Relaxed point defects in Ti2MnPdSb2 (R3m)

Each is one defect in a periodic cell, named by the atoms that it adds and removes. Nearby atoms may have rearranged, and its site needn't be the most stable one. Unless it was free, the lattice is the bulk crystal's, which may come from another functional.

One Mn vacancy (Mn13Pd14Sb28Ti28, net moment 2 μB), relaxed in r2SCAN:
83
Lattice="8.6763 7.5139 0 2.1691 -11.2708 0 13.0144 -17.5323 -14.1558" pbc="T T T"
Ti 13.015 -17.533 -14.093
Sb 13.014 -20.016 -12.468
Sb 15.166 -16.292 -12.468
Sb 17.345 -12.533 -12.45
Sb 19.541 -8.776 -12.468
Sb 15.179 -23.782 -12.45
Sb 17.365 -20.039 -12.45
Sb 19.522 -16.28 -12.447
Mn 13.035 -25.066 -11.679
Mn 15.18 -21.253 -11.679
Mn 17.326 -17.54 -11.679
Mn 15.154 -13.798 -11.679
Mn 19.529 -13.748 -11.679
Mn 17.387 -10.034 -11.679
Ti 15.112 -18.743 -10.863
Ti 13.014 -15.111 -10.862
Ti 19.595 -11.229 -10.862
Ti 13.017 -22.531 -10.832
Ti 17.343 -15.03 -10.832
Ti 15.184 -11.271 -10.836
Ti 17.36 -7.521 -10.832
Sb 10.844 -21.284 -9.084
Sb 13.014 -17.532 -9.116
Sb 10.85 -13.777 -9.085
Sb 15.175 -13.779 -9.085
Sb 13.014 -10.01 -9.085
Sb 17.359 -10.024 -9.085
Sb 15.179 -6.265 -9.085
Pd 10.849 -18.784 -8.081
Pd 8.676 -15.029 -8.076
Pd 13.013 -15.032 -8.081
Pd 10.847 -11.271 -8.075
Pd 15.183 -11.271 -8.08
Pd 13.011 -7.511 -8.083
Pd 15.182 -3.756 -8.075
Ti 10.846 -16.282 -7.158
Ti 8.677 -12.523 -7.158
Ti 13.014 -12.529 -7.163
Ti 17.357 -12.521 -7.163
Ti 10.845 -8.764 -7.158
Ti 15.178 -8.763 -7.167
Ti 13.013 -5.009 -7.158
Sb 8.678 -15.029 -5.387
Sb 6.51 -11.272 -5.385
Sb 10.846 -11.268 -5.385
Sb 8.675 -7.515 -5.388
Sb 13.014 -7.511 -5.39
Sb 10.845 -3.758 -5.388
Sb 13.013 -0.001 -5.388
Mn 6.505 -16.279 -4.605
Mn 8.68 -12.523 -4.6
Mn 6.507 -8.767 -4.602
Mn 10.845 -8.763 -4.603
Mn 8.677 -5.011 -4.604
Mn 13.015 -5.008 -4.604
Mn 10.845 -1.254 -4.603
Ti 6.513 -13.774 -3.751
Ti 6.506 -6.267 -3.751
Ti 10.846 -6.257 -3.751
Ti 13.011 -2.507 -3.75
Ti 10.841 1.257 -3.751
Ti 8.678 -10.018 -3.744
Ti 8.68 -2.508 -3.75
Sb 4.342 -12.525 -2.003
Sb 6.491 -8.78 -1.996
Sb 4.338 -5.009 -2.003
Sb 8.673 -5.013 -2.003
Sb 6.527 -1.26 -1.995
Sb 10.844 -1.248 -2.003
Sb 8.673 2.526 -1.997
Pd 4.306 -10.037 -0.984
Pd 2.162 -6.253 -0.986
Pd 6.504 -6.271 -0.986
Pd 4.348 -2.503 -0.986
Pd 8.709 -2.524 -0.984
Pd 6.507 1.253 -0.981
Pd 8.676 5.047 -0.984
Ti 4.323 -7.513 -0.077
Ti 6.514 -3.77 -0.077
Ti 2.177 -3.745 -0.077
Ti 4.338 -0.006 -0.077
Ti 8.681 0.003 -0.077
Ti 6.502 3.76 -0.077

One Pd vacancy (Mn14Pd13Sb28Ti28, net moment 0.1 μB), relaxed in r2SCAN:
83
Lattice="8.6763 7.5139 0 2.1691 -11.2708 0 13.0144 -17.5323 -14.1558" pbc="T T T"
Sb 13.014 -20.037 -12.565
Sb 15.182 -23.791 -12.469
Sb 17.349 -20.036 -12.467
Sb 15.181 -16.283 -12.469
Sb 19.524 -16.277 -12.467
Sb 17.356 -12.524 -12.469
Sb 19.523 -8.77 -12.467
Mn 13.016 -25.047 -11.68
Mn 15.172 -21.283 -11.705
Mn 13.014 -17.545 -11.705
Mn 17.353 -17.531 -11.68
Mn 15.183 -13.776 -11.686
Mn 19.532 -13.769 -11.704
Mn 17.351 -10.019 -11.682
Ti 13.015 -22.538 -10.838
Ti 15.181 -18.786 -10.838
Ti 13.016 -15.03 -10.831
Ti 17.354 -15.027 -10.831
Ti 15.181 -11.271 -10.833
Ti 19.524 -11.273 -10.838
Ti 17.353 -7.514 -10.825
Sb 10.846 -21.288 -9.088
Sb 13.014 -17.536 -9.09
Sb 10.847 -13.773 -9.078
Sb 15.183 -13.776 -9.083
Sb 13.01 -10.016 -9.09
Sb 17.353 -10.02 -9.08
Sb 15.184 -6.263 -9.078
Pd 10.846 -18.785 -8.065
Pd 8.679 -15.029 -8.06
Pd 13.016 -15.032 -8.065
Pd 10.844 -11.266 -8.064
Pd 15.179 -11.27 -8.068
Pd 13.013 -7.515 -8.065
Pd 15.184 -3.756 -8.063
Ti 10.847 -16.281 -7.153
Ti 8.677 -12.523 -7.152
Ti 13.012 -12.523 -7.161
Ti 17.349 -12.523 -7.162
Ti 10.845 -8.764 -7.155
Ti 15.185 -8.767 -7.159
Ti 13.015 -5.011 -7.155
Sb 8.681 -15.029 -5.368
Sb 6.504 -11.274 -5.371
Sb 10.845 -11.266 -5.371
Sb 8.678 -7.514 -5.373
Sb 13.014 -7.513 -5.373
Sb 10.846 -3.759 -5.372
Sb 13.014 0 -5.376
Mn 6.508 -16.28 -4.593
Mn 8.677 -12.522 -4.589
Mn 6.506 -8.767 -4.593
Mn 10.845 -8.752 -4.571
Mn 8.689 -5.016 -4.57
Mn 13.003 -5.016 -4.571
Mn 10.844 -1.252 -4.593
Ti 6.502 -13.774 -3.731
Ti 8.681 -10.014 -3.731
Ti 6.515 -6.261 -3.734
Ti 8.678 -2.51 -3.731
Ti 13.012 -2.511 -3.734
Ti 10.842 1.258 -3.734
Ti 10.846 -6.262 -3.638
Sb 6.509 -8.765 -1.994
Sb 4.336 -5.008 -1.994
Sb 6.507 -1.252 -1.989
Sb 10.845 -1.254 -1.995
Sb 4.262 -12.567 -1.945
Sb 8.753 -5.053 -1.945
Sb 8.676 2.593 -1.945
Pd 4.335 -10.024 -0.992
Pd 2.165 -6.257 -0.992
Pd 6.514 -6.261 -0.992
Pd 4.331 -2.505 -0.991
Pd 8.681 -2.511 -0.991
Pd 6.51 1.26 -0.99
Ti 10.847 -3.919 -0.167
Ti 2.028 -3.677 -0.166
Ti 6.647 3.839 -0.166
Ti 4.338 -7.514 -0.099
Ti 6.507 -3.757 -0.088
Ti 4.338 0 -0.088
Ti 8.677 0 -0.088
